Relaxed structures from a DFT study of Si(OEt)4 adsorbed on TiN(111), with a full layer of O in the places of the next N, and H on one O in three

They can include metastable forms and reference structures, such as a clean host or a free molecule. Learned potentials proposed many of the starting structures, and made any amorphous part.

A slab (C8H27N63O46SiTi84), relaxed in r2SCAN+rVV10 with the first 84 atoms held:
229
Lattice="13.6884 0 0 -6.8442 11.8545 0 0 0 34" pbc="T T F"
O 4.563 0 5
O 1.629 0.565 5
O 12.385 1.129 5
O 9.452 1.694 5
O 6.518 2.258 5
O 3.585 2.822 5
O 0.652 3.387 5
O -2.281 3.951 5
O 8.474 4.516 5
O 5.541 5.08 5
O 2.607 5.645 5
O -0.326 6.21 5
O -3.259 6.774 5
O 7.496 7.338 5
O 4.563 7.903 5
O 1.63 8.467 5
O -1.304 9.032 5
O -4.237 9.597 5
O 6.518 10.161 5
O 3.585 10.726 5
O 0.652 11.29 5
Ti 9.126 0 5.95
Ti 6.192 0.565 5.95
Ti 3.259 1.129 5.95
Ti 0.326 1.694 5.95
Ti 11.081 2.258 5.95
Ti 8.148 2.822 5.95
Ti 5.215 3.387 5.95
Ti 2.281 3.951 5.95
Ti -0.652 4.516 5.95
Ti 10.103 5.08 5.95
Ti 7.17 5.645 5.95
Ti 4.237 6.21 5.95
Ti 1.304 6.774 5.95
Ti -1.63 7.338 5.95
Ti -4.563 7.903 5.95
Ti 6.192 8.467 5.95
Ti 3.259 9.032 5.95
Ti 0.326 9.597 5.95
Ti -2.607 10.161 5.95
Ti -5.541 10.726 5.95
Ti 5.215 11.29 5.95
N 0 0 7.17
N 10.755 0.565 7.17
N 7.822 1.129 7.17
N 4.889 1.694 7.17
N 1.956 2.258 7.17
N -0.978 2.822 7.17
N 9.777 3.387 7.17
N 6.844 3.951 7.17
N 3.911 4.516 7.17
N 0.978 5.08 7.17
N -1.956 5.645 7.17
N 8.8 6.21 7.17
N 5.867 6.774 7.17
N 2.933 7.338 7.17
N 0 7.903 7.17
N -2.933 8.467 7.17
N 7.822 9.032 7.17
N 4.889 9.597 7.17
N 1.956 10.161 7.17
N -0.978 10.726 7.17
N -3.911 11.29 7.17
Ti 4.563 0 8.389
Ti 1.629 0.565 8.389
Ti 12.385 1.129 8.389
Ti 9.452 1.694 8.389
Ti 6.518 2.258 8.389
Ti 3.585 2.822 8.389
Ti 0.652 3.387 8.389
Ti -2.281 3.951 8.389
Ti 8.474 4.516 8.389
Ti 5.541 5.08 8.389
Ti 2.607 5.645 8.389
Ti -0.326 6.21 8.389
Ti -3.259 6.774 8.389
Ti 7.496 7.338 8.389
Ti 4.563 7.903 8.389
Ti 1.63 8.467 8.389
Ti -1.304 9.032 8.389
Ti -4.237 9.597 8.389
Ti 6.518 10.161 8.389
Ti 3.585 10.726 8.389
Ti 0.652 11.29 8.389
N 6.199 0.565 9.616
N 3.262 1.124 9.614
N 0.323 1.696 9.612
N 11.084 2.256 9.613
N 8.146 2.82 9.615
N 5.214 3.388 9.612
N 2.287 3.949 9.608
N -0.648 4.515 9.612
N 10.108 5.08 9.612
N 7.177 5.647 9.616
N 4.24 6.207 9.611
N 1.302 6.777 9.614
N -1.622 7.34 9.615
N -4.56 7.897 9.614
N 6.195 8.469 9.608
N 3.265 9.031 9.612
N 0.325 9.592 9.611
N -2.609 10.162 9.614
N -5.534 10.726 9.615
N 5.217 11.288 9.61
N 2.28 11.852 9.612
Ti 0.005 0.002 10.833
Ti 10.757 0.568 10.832
Ti 7.836 1.122 10.844
Ti 4.898 1.69 10.834
Ti 1.952 2.251 10.829
Ti -0.977 2.827 10.839
Ti 9.78 3.384 10.84
Ti 6.847 3.946 10.837
Ti 0.989 5.078 10.834
Ti -1.953 5.644 10.835
Ti 8.814 6.201 10.847
Ti 5.868 6.779 10.836
Ti 2.934 7.338 10.819
Ti -2.926 8.464 10.84
Ti 7.833 9.026 10.832
Ti 4.896 9.592 10.847
Ti 1.952 10.147 10.838
Ti -0.977 10.724 10.838
Ti 3.912 4.523 10.857
Ti 0.015 7.903 10.861
Ti -3.905 11.291 10.856
N 3.597 10.726 12.047
N 1.642 0.554 12.067
N 12.389 1.129 12.071
N 9.438 1.688 12.069
N 6.518 2.258 12.078
N 3.596 2.828 12.06
N 0.648 3.381 12.062
N -2.264 3.938 12.068
N 8.48 4.53 12.07
N 5.542 5.064 12.055
N 2.619 5.644 12.054
N -0.315 6.22 12.066
N -3.267 6.769 12.072
N 7.5 7.339 12.069
N 4.569 7.9 12.059
N 1.631 8.459 12.072
N -1.286 9.019 12.074
N -4.229 9.607 12.071
N 6.511 10.153 12.061
N 0.654 11.303 12.068
N -2.291 11.849 12.071
Ti 0.389 1.642 13.241
Ti 11.007 2.223 13.244
Ti 8.162 2.904 13.248
Ti 2.256 3.931 13.247
Ti -0.62 4.589 13.249
Ti 10.173 5.023 13.249
Ti 7.1 5.629 13.245
Ti 4.285 6.201 13.225
Ti 1.342 6.72 13.215
Ti -4.55 7.978 13.249
Ti 3.246 9.055 13.2
Ti -5.616 10.7 13.248
Ti 2.341 11.8 13.249
Ti 6.114 0.543 13.25
Ti 3.273 1.208 13.25
Ti 5.225 3.38 13.316
Ti -1.708 7.314 13.262
Ti 6.217 8.455 13.292
Ti 0.349 9.675 13.254
Ti -2.54 10.107 13.253
Ti 5.226 11.313 13.289
O 0.002 0.003 14.27
O 10.762 0.553 14.274
O 4.895 1.694 14.273
O 1.954 2.262 14.27
O 9.784 3.381 14.27
O 6.845 3.955 14.274
O 3.893 4.521 14.306
O 0.99 5.076 14.252
O -1.938 5.638 14.272
O 5.878 6.778 14.255
O -2.929 8.465 14.277
O 7.823 9.024 14.273
O 4.886 9.598 14.288
O 1.96 10.158 14.255
O -0.967 10.723 14.274
O 7.827 1.129 14.382
O -0.974 2.818 14.381
O 8.809 6.202 14.382
O 0.023 7.885 14.38
O -3.908 11.287 14.384
O 3.02 7.354 14.553
H 7.825 1.137 15.344
H -0.993 2.805 15.342
H 8.798 6.187 15.345
H 0.111 7.791 15.336
H -3.911 11.281 15.346
H 3.28 4.985 15.532
H 4.219 9.39 15.482
Si 3.167 7.328 16.233
H 5.395 5.284 16.261
O 2.836 5.508 16.313
O 3.596 9.129 16.302
H 1.765 3.784 16.481
H 7.17 7.01 16.546
H 5.642 10.949 16.523
H 1.144 9.504 16.624
H 0.853 5.264 16.817
O 4.627 7.093 16.94
C 1.799 4.752 16.984
O 1.736 7.553 17.02
H -0.93 8.094 16.961
C 5.427 5.931 17.139
H 6.173 9.352 17.07
C 5.543 10.207 17.316
C 6.849 6.386 17.383
C 1.094 8.763 17.429
H 7.51 5.52 17.47
C 4.107 9.775 17.497
H 3.456 10.633 17.686
C -0.339 8.454 17.808
H 5.044 5.367 17.997
H -0.826 9.36 18.174
H 5.902 10.652 18.247
H 6.927 6.976 18.298
H 4.011 9.063 18.317
H 1.618 9.175 18.297
C 2.119 4.616 18.452
H 3.047 4.063 18.604
H -0.375 7.697 18.592
H 2.212 5.598 18.917
H 1.313 4.076 18.953

The free adsorbate (C8H20O4Si), relaxed in r2SCAN+rVV10:
33
C8H20O4Si
Si 0.318 -0.119 0.009
C 0.078 1.299 3.069
C 0.079 -0.169 2.7
O 0.841 -0.412 1.517
H -0.395 1.895 2.287
H 1.099 1.659 3.207
H -0.471 1.455 4
H -0.944 -0.533 2.557
H 0.54 -0.764 3.492
C -3.374 -1.148 -0.973
C -2.039 -0.488 -1.225
O -1.215 -0.655 -0.071
H -4.025 -1.03 -1.841
H -3.244 -2.213 -0.779
H -3.864 -0.698 -0.109
H -1.545 -0.938 -2.094
H -2.164 0.581 -1.428
C 1.062 3.671 -0.839
C 1.463 2.25 -0.524
O 0.284 1.451 -0.411
H 0.432 4.076 -0.046
H 1.947 4.302 -0.935
H 0.504 3.711 -1.774
H 2.102 1.84 -1.313
H 2.025 2.207 0.417
C 0.817 -3.197 -1.361
C 1.825 -2.19 -0.848
O 1.353 -0.852 -1.005
H 0.588 -3.005 -2.411
H 1.216 -4.21 -1.275
H -0.11 -3.143 -0.788
H 2.056 -2.375 0.206
H 2.757 -2.257 -1.413

A slab (C8H27N63O46SiTi84), relaxed in rev-vdW-DF2 with the first 84 atoms held:
229
Lattice="13.7076 0 0 -6.8538 11.8711 0 0 0 34.0476" pbc="T T F"
O 4.569 0 5.007
O 1.631 0.566 5.007
O 12.402 1.131 5.007
O 9.465 1.696 5.007
O 6.527 2.261 5.007
O 3.59 2.826 5.007
O 0.653 3.392 5.007
O -2.284 3.956 5.007
O 8.486 4.522 5.007
O 5.549 5.087 5.007
O 2.611 5.653 5.007
O -0.327 6.219 5.007
O -3.264 6.784 5.007
O 7.506 7.348 5.007
O 4.569 7.914 5.007
O 1.632 8.479 5.007
O -1.306 9.045 5.007
O -4.243 9.61 5.007
O 6.527 10.175 5.007
O 3.59 10.741 5.007
O 0.653 11.306 5.007
Ti 9.139 0 5.958
Ti 6.201 0.566 5.958
Ti 3.264 1.131 5.958
Ti 0.327 1.696 5.958
Ti 11.097 2.261 5.958
Ti 8.159 2.826 5.958
Ti 5.222 3.392 5.958
Ti 2.284 3.956 5.958
Ti -0.653 4.522 5.958
Ti 10.117 5.087 5.958
Ti 7.18 5.653 5.958
Ti 4.243 6.219 5.958
Ti 1.306 6.784 5.958
Ti -1.632 7.348 5.958
Ti -4.569 7.914 5.958
Ti 6.201 8.479 5.958
Ti 3.264 9.045 5.958
Ti 0.327 9.61 5.958
Ti -2.611 10.175 5.958
Ti -5.549 10.741 5.958
Ti 5.222 11.306 5.958
N 0 0 7.18
N 10.77 0.566 7.18
N 7.833 1.131 7.18
N 4.896 1.696 7.18
N 1.959 2.261 7.18
N -0.979 2.826 7.18
N 9.791 3.392 7.18
N 6.854 3.956 7.18
N 3.917 4.522 7.18
N 0.979 5.087 7.18
N -1.959 5.653 7.18
N 8.812 6.219 7.18
N 5.875 6.784 7.18
N 2.937 7.348 7.18
N 0 7.914 7.18
N -2.937 8.479 7.18
N 7.833 9.045 7.18
N 4.896 9.61 7.18
N 1.959 10.175 7.18
N -0.979 10.741 7.18
N -3.917 11.306 7.18
Ti 4.569 0 8.401
Ti 1.631 0.566 8.401
Ti 12.402 1.131 8.401
Ti 9.465 1.696 8.401
Ti 6.527 2.261 8.401
Ti 3.59 2.826 8.401
Ti 0.653 3.392 8.401
Ti -2.284 3.956 8.401
Ti 8.486 4.522 8.401
Ti 5.549 5.087 8.401
Ti 2.611 5.653 8.401
Ti -0.327 6.219 8.401
Ti -3.264 6.784 8.401
Ti 7.506 7.348 8.401
Ti 4.569 7.914 8.401
Ti 1.632 8.479 8.401
Ti -1.306 9.045 8.401
Ti -4.243 9.61 8.401
Ti 6.527 10.175 8.401
Ti 3.59 10.741 8.401
Ti 0.653 11.306 8.401
N 9.137 0.001 9.627
N 6.208 0.568 9.627
N 3.267 1.129 9.626
N 0.327 1.697 9.627
N 11.103 2.261 9.627
N 8.16 2.823 9.627
N 5.221 3.394 9.629
N 2.293 3.956 9.629
N -0.648 4.516 9.625
N 10.115 5.087 9.624
N 7.184 5.652 9.626
N 4.244 6.213 9.629
N 1.306 6.783 9.626
N -1.623 7.348 9.622
N 9.138 7.909 9.622
N 6.198 8.48 9.626
N 3.269 9.044 9.628
N 0.33 9.606 9.624
N -2.612 10.18 9.623
N -5.542 10.742 9.625
N 5.224 11.301 9.627
Ti 10.774 0.563 10.849
Ti -1.953 5.648 10.839
Ti -2.933 8.478 10.831
Ti 7.835 9.043 10.843
Ti -0.973 10.742 10.844
Ti 7.838 1.132 10.867
Ti 4.901 1.695 10.852
Ti 1.965 2.258 10.857
Ti -0.971 2.823 10.865
Ti 9.795 3.388 10.851
Ti 6.858 3.958 10.857
Ti 3.922 4.521 10.87
Ti 0.987 5.083 10.85
Ti 8.814 6.216 10.863
Ti 5.879 6.779 10.852
Ti 2.939 7.345 10.857
Ti 0.008 7.912 10.863
Ti 4.898 9.607 10.866
Ti 1.962 10.171 10.854
Ti -3.911 11.308 10.865
Ti -6.848 11.868 10.852
N 1.648 0.554 12.087
N 12.409 1.141 12.083
N 9.456 1.69 12.083
N 6.542 2.252 12.086
N 3.597 2.833 12.092
N 0.646 3.384 12.084
N -2.273 3.946 12.077
N 8.49 4.535 12.086
N 5.546 5.084 12.092
N 2.62 5.645 12.092
N -0.316 6.225 12.075
N -3.272 6.775 12.062
N 7.517 7.335 12.079
N 4.574 7.924 12.085
N 1.621 8.471 12.087
N -1.291 9.037 12.066
N -4.238 9.621 12.068
N 6.521 10.17 12.08
N 3.603 10.729 12.083
N 0.659 11.313 12.083
N -2.293 11.868 12.08
Ti -1.7 7.323 13.237
Ti -4.548 7.982 13.243
Ti -2.55 10.12 13.247
Ti 6.13 0.533 13.265
Ti 3.281 1.2 13.285
Ti 0.393 1.641 13.268
Ti 11.023 2.232 13.268
Ti 8.18 2.905 13.27
Ti 5.288 3.337 13.27
Ti 2.209 3.931 13.273
Ti -0.637 4.598 13.259
Ti 10.174 5.039 13.261
Ti 7.117 5.628 13.291
Ti 4.264 6.295 13.272
Ti 1.361 6.738 13.288
Ti 6.266 8.428 13.258
Ti 3.187 9.016 13.271
Ti 0.345 9.675 13.275
Ti -5.616 10.717 13.268
Ti 5.24 11.382 13.267
Ti 2.349 11.818 13.265
O 10.777 0.562 14.297
O 4.907 1.689 14.303
O 1.964 2.258 14.303
O 9.805 3.393 14.296
O 6.862 3.954 14.304
O 0.976 5.083 14.305
O -1.952 5.653 14.273
O 5.885 6.787 14.304
O 2.944 7.345 14.302
O -2.929 8.473 14.266
O 7.846 9.039 14.283
O 1.962 10.176 14.297
O -0.978 10.734 14.289
O -6.847 11.864 14.297
O 7.839 1.127 14.409
O -0.975 2.825 14.408
O 3.922 4.519 14.414
O 8.853 6.238 14.414
O -0.03 7.919 14.401
O 4.902 9.607 14.408
O -3.903 11.268 14.414
H -0.34 7.9 15.344
H 7.85 1.134 15.382
H -0.975 2.817 15.38
H 3.923 4.516 15.386
H 9.032 6.406 15.368
H 4.888 9.608 15.38
H -3.823 11.083 15.372
H 7.978 8.783 16.448
H -2.311 4.888 16.512
H 4.335 0.632 16.552
H -0.048 5.98 16.552
H 7.069 6.465 16.68
O -1.44 7.468 16.73
H -0.889 10.628 16.703
O -4.16 7.533 16.974
O -2.772 9.814 17.012
C -0.827 6.266 17.276
C 8.274 8.158 17.304
Si -2.731 8.221 17.418
C -1.702 10.695 17.443
C 4.631 0.243 17.537
C -1.812 5.126 17.461
C 7.244 7.081 17.575
H -1.265 4.236 17.812
H 6.283 7.547 17.843
H 5.424 0.904 17.921
H 3.773 0.303 18.224
H -2.574 5.367 18.217
H -0.346 6.532 18.231
H 8.397 8.812 18.183
H 7.557 6.428 18.403
H -1.324 10.355 18.423
O -2.455 8.038 19.03
H -4.148 10.082 19.742
H -4.311 7.548 19.839
C -3.382 8.08 20.113
C -3.682 9.504 20.553
H -2.92 7.517 20.941
H -2.756 10.017 20.85
H -4.368 9.501 21.413

A slab (C8H27N63O46SiTi84), relaxed in vdW-DF2 with the first 84 atoms held:
229
Lattice="14.0279 0 0 -7.014 12.1485 0 0 0 34.8432" pbc="T T F"
O 4.676 0 5.124
O 1.669 0.579 5.124
O 12.692 1.157 5.124
O 9.686 1.736 5.124
O 6.68 2.314 5.124
O 3.674 2.892 5.124
O 0.668 3.471 5.124
O -2.338 4.049 5.124
O 8.684 4.628 5.124
O 5.678 5.206 5.124
O 2.672 5.785 5.124
O -0.334 6.364 5.124
O -3.34 6.942 5.124
O 7.682 7.52 5.124
O 4.676 8.099 5.124
O 1.67 8.677 5.124
O -1.336 9.256 5.124
O -4.342 9.835 5.124
O 6.68 10.413 5.124
O 3.674 10.992 5.124
O 0.668 11.57 5.124
Ti 9.352 0 6.098
Ti 6.346 0.579 6.098
Ti 3.34 1.157 6.098
Ti 0.334 1.736 6.098
Ti 11.356 2.314 6.098
Ti 8.35 2.892 6.098
Ti 5.344 3.471 6.098
Ti 2.338 4.049 6.098
Ti -0.668 4.628 6.098
Ti 10.354 5.206 6.098
Ti 7.348 5.785 6.098
Ti 4.342 6.364 6.098
Ti 1.336 6.942 6.098
Ti -1.67 7.52 6.098
Ti -4.676 8.099 6.098
Ti 6.346 8.677 6.098
Ti 3.34 9.256 6.098
Ti 0.334 9.835 6.098
Ti -2.672 10.413 6.098
Ti -5.678 10.992 6.098
Ti 5.344 11.57 6.098
N 0 0 7.348
N 11.022 0.579 7.348
N 8.016 1.157 7.348
N 5.01 1.736 7.348
N 2.005 2.314 7.348
N -1.002 2.892 7.348
N 10.02 3.471 7.348
N 7.014 4.049 7.348
N 4.008 4.628 7.348
N 1.002 5.206 7.348
N -2.004 5.785 7.348
N 9.018 6.364 7.348
N 6.013 6.942 7.348
N 3.006 7.52 7.348
N 0 8.099 7.348
N -3.006 8.677 7.348
N 8.016 9.256 7.348
N 5.01 9.835 7.348
N 2.005 10.413 7.348
N -1.002 10.992 7.348
N -4.008 11.57 7.348
Ti 4.676 0 8.597
Ti 1.669 0.579 8.597
Ti 12.692 1.157 8.597
Ti 9.686 1.736 8.597
Ti 6.68 2.314 8.597
Ti 3.674 2.892 8.597
Ti 0.668 3.471 8.597
Ti -2.338 4.049 8.597
Ti 8.684 4.628 8.597
Ti 5.678 5.206 8.597
Ti 2.672 5.785 8.597
Ti -0.334 6.364 8.597
Ti -3.34 6.942 8.597
Ti 7.682 7.52 8.597
Ti 4.676 8.099 8.597
Ti 1.67 8.677 8.597
Ti -1.336 9.256 8.597
Ti -4.342 9.835 8.597
Ti 6.68 10.413 8.597
Ti 3.674 10.992 8.597
Ti 0.668 11.57 8.597
N -0.664 4.621 9.849
N 10.351 5.207 9.848
N -1.661 7.52 9.846
N 9.351 8.094 9.846
N 0.337 9.829 9.849
N -2.673 10.418 9.847
N -5.671 10.993 9.85
N 9.35 0.002 9.851
N 6.354 0.581 9.85
N 3.342 1.154 9.85
N 0.334 1.737 9.851
N 11.363 2.314 9.851
N 8.351 2.889 9.85
N 5.343 3.474 9.853
N 2.347 4.049 9.853
N 7.353 5.785 9.85
N 4.343 6.358 9.853
N 1.336 6.943 9.85
N 6.343 8.679 9.85
N 3.346 9.256 9.852
N 5.346 11.565 9.851
Ti 11.026 0.576 11.096
Ti 8.021 1.16 11.127
Ti 5.015 1.735 11.097
Ti 2.011 2.312 11.103
Ti -0.994 2.889 11.126
Ti 10.025 3.467 11.097
Ti 7.019 4.051 11.103
Ti 4.013 4.627 11.129
Ti 1.009 5.204 11.097
Ti -2 5.78 11.085
Ti 9.02 6.362 11.124
Ti 6.017 6.938 11.098
Ti 3.008 7.517 11.104
Ti 0.008 8.098 11.125
Ti -3.002 8.676 11.079
Ti 8.018 9.256 11.09
Ti 5.012 9.832 11.127
Ti 2.008 10.41 11.1
Ti -0.995 10.992 11.089
Ti -4.002 11.572 11.126
Ti -7.008 12.145 11.098
N -3.347 6.936 12.348
N 1.684 0.569 12.369
N 12.698 1.165 12.366
N 9.679 1.73 12.366
N 6.693 2.306 12.367
N 3.68 2.899 12.372
N 0.663 3.465 12.366
N -2.328 4.039 12.359
N 8.689 4.639 12.368
N 5.676 5.204 12.373
N 2.679 5.778 12.374
N -0.325 6.37 12.358
N 7.692 7.509 12.362
N 4.68 8.107 12.368
N 1.661 8.67 12.37
N -1.324 9.25 12.35
N -4.337 9.844 12.353
N 6.675 10.409 12.363
N 3.686 10.982 12.366
N 0.674 11.576 12.364
N -2.345 12.146 12.362
Ti 6.263 0.544 13.575
Ti 3.359 1.243 13.596
Ti 0.409 1.673 13.582
Ti 11.27 2.282 13.582
Ti 8.372 2.984 13.583
Ti 5.418 3.408 13.581
Ti 2.25 4.022 13.586
Ti -0.65 4.716 13.571
Ti 10.42 5.148 13.573
Ti 7.269 5.755 13.603
Ti 4.365 6.453 13.584
Ti 1.403 6.888 13.601
Ti -1.752 7.49 13.557
Ti -4.654 8.182 13.561
Ti 6.42 8.618 13.571
Ti 3.251 9.224 13.585
Ti 0.356 9.914 13.587
Ti -2.601 10.35 13.564
Ti -5.759 10.964 13.583
Ti 5.364 11.66 13.581
Ti 2.412 12.088 13.578
O 11.028 0.576 14.608
O 5.021 1.729 14.611
O 2.01 2.312 14.613
O 10.032 3.472 14.607
O 7.021 4.046 14.613
O 0.998 5.203 14.616
O -1.999 5.783 14.582
O 6.021 6.945 14.613
O 3.013 7.517 14.613
O -3 8.674 14.575
O 8.026 9.252 14.595
O 2.007 10.414 14.609
O -0.999 10.988 14.597
O -7.008 12.142 14.609
O 8.021 1.154 14.724
O -0.998 2.891 14.723
O 4.013 4.625 14.728
O 9.053 6.38 14.73
O -0.027 8.103 14.716
O 5.016 9.831 14.724
O -3.993 11.542 14.728
H 8.028 1.16 15.694
H -1 2.886 15.694
H 4.016 4.623 15.698
H 9.184 6.493 15.691
H -0.268 8.087 15.668
H 5.009 9.829 15.694
H -3.925 11.421 15.693
H 4.653 0.557 16.909
H -2.401 5.041 16.897
H 8.422 9.249 16.869
H -0.114 6.089 16.96
H 7.279 7.027 16.977
H -0.763 10.789 17.046
O -1.471 7.616 17.161
O -4.186 7.845 17.476
O -2.664 10.043 17.458
C -0.878 6.368 17.686
C 8.592 8.593 17.723
C -1.9 5.241 17.844
C -1.529 10.911 17.815
C 5.008 0.21 17.881
C 7.442 7.604 17.889
Si -2.7 8.448 17.89
H 6.518 8.151 18.1
H 5.84 0.858 18.177
H -1.379 4.334 18.168
H 4.209 0.323 18.618
H -2.649 5.482 18.601
H -0.4 6.601 18.64
H 8.705 9.206 18.622
H 7.633 6.917 18.717
H -1.126 10.592 18.78
O -2.401 8.259 19.511
H -3.945 10.46 20.208
H -4.283 7.953 20.369
C -3.321 8.412 20.622
C -3.502 9.88 21.02
H -2.539 10.326 21.275
H -2.891 7.845 21.45
H -4.158 9.953 21.892
